Relaxed crystal structures

Mg8Hg16CSe16S8 (P1), no spin, relaxed in r2SCAN+rVV10:
{"group": "P1", "cell": {"a": 12.972, "b": 10.189, "c": 9.674, "alpha": 93.52, "beta": 88.66, "gamma": 88.65}, "sites": [["C", "1a", 0.0881, 0.2485, 0.9287], ["Mg", "1a", 0.9648, 0.0139, 0.9243], ["Mg", "1a", 0.0094, 0.5756, 0.4279], ["Mg", "1a", 0.0126, 0.6686, 0.8159], ["Mg", "1a", 0.009, 0.1709, 0.3129], ["Mg", "1a", 0.4794, 0.3292, 0.6825], ["Mg", "1a", 0.498, 0.8165, 0.1809], ["Mg", "1a", 0.5069, 0.4341, 0.0758], ["Mg", "1a", 0.5015, 0.9245, 0.5757], ["S", "1a", -0.016, 0.2214, 0.0579], ["S", "1a", 0.012, 0.7684, 0.5924], ["S", "1a", -0.0047, 0.8106, 0.0236], ["S", "1a", -0.0151, 0.3485, 0.4977], ["S", "1a", 0.5001, 0.5177, 0.8466], ["S", "1a", 0.5122, 0.0066, 0.3449], ["S", "1a", 0.4928, 0.5989, 0.2673], ["S", "1a", 0.4956, 0.1023, 0.7571], ["Hg", "1a", 0.1921, 0.4031, 0.0211], ["Hg", "1a", 0.8365, 0.407, 0.0611], ["Hg", "1a", 0.1579, 0.9707, 0.6064], ["Hg", "1a", 0.8417, 0.8828, 0.5555], ["Hg", "1a", 0.1491, 0.8168, 0.2049], ["Hg", "1a", 0.8223, 0.7986, 0.153], ["Hg", "1a", 0.0453, 0.3118, 0.7304], ["Hg", "1a", 0.8051, 0.3292, 0.6406], ["Hg", "1a", 0.3464, 0.689, 0.8171], ["Hg", "1a", 0.6618, 0.6514, 0.8245], ["Hg", "1a", 0.3741, 0.1817, 0.3709], ["Hg", "1a", 0.6752, 0.1415, 0.3116], ["Hg", "1a", 0.3276, 0.5656, 0.4307], ["Hg", "1a", 0.6557, 0.5683, 0.4018], ["Hg", "1a", 0.3735, 0.068, 0.9631], ["Hg", "1a", 0.6634, 0.0779, 0.8886], ["Se", "1a", 0.1649, 0.5712, 0.2584], ["Se", "1a", 0.8414, 0.5784, 0.2801], ["Se", "1a", 0.1574, 0.0717, 0.8695], ["Se", "1a", 0.8372, 0.0886, 0.7472], ["Se", "1a", 0.181, 0.5424, 0.8007], ["Se", "1a", 0.8456, 0.5245, 0.8269], ["Se", "1a", 0.1731, 0.0373, 0.3495], ["Se", "1a", 0.8511, 0.0183, 0.3253], ["Se", "1a", 0.3341, 0.84, 0.0462], ["Se", "1a", 0.655, 0.8487, 0.019], ["Se", "1a", 0.3072, 0.347, 0.5589], ["Se", "1a", 0.6361, 0.3363, 0.511], ["Se", "1a", 0.3583, 0.2828, 0.1179], ["Se", "1a", 0.6645, 0.2757, 0.0846], ["Se", "1a", 0.3331, 0.7992, 0.5798], ["Se", "1a", 0.6624, 0.7723, 0.5878]]}

MgHg2Se2S (Cmc21), relaxed in r2SCAN:
{"group": "Cmc2_1", "cell": {"a": 12.758, "b": 7.344, "c": 6.946}, "sites": [["Mg", "4a", 0, 0.1528, 0], ["Hg", "8b", 0.1615, 0.324, 0.4794], ["Se", "8b", 0.1594, 0.3283, 0.8659], ["S", "4a", 0, 0.1498, 0.3527]]}
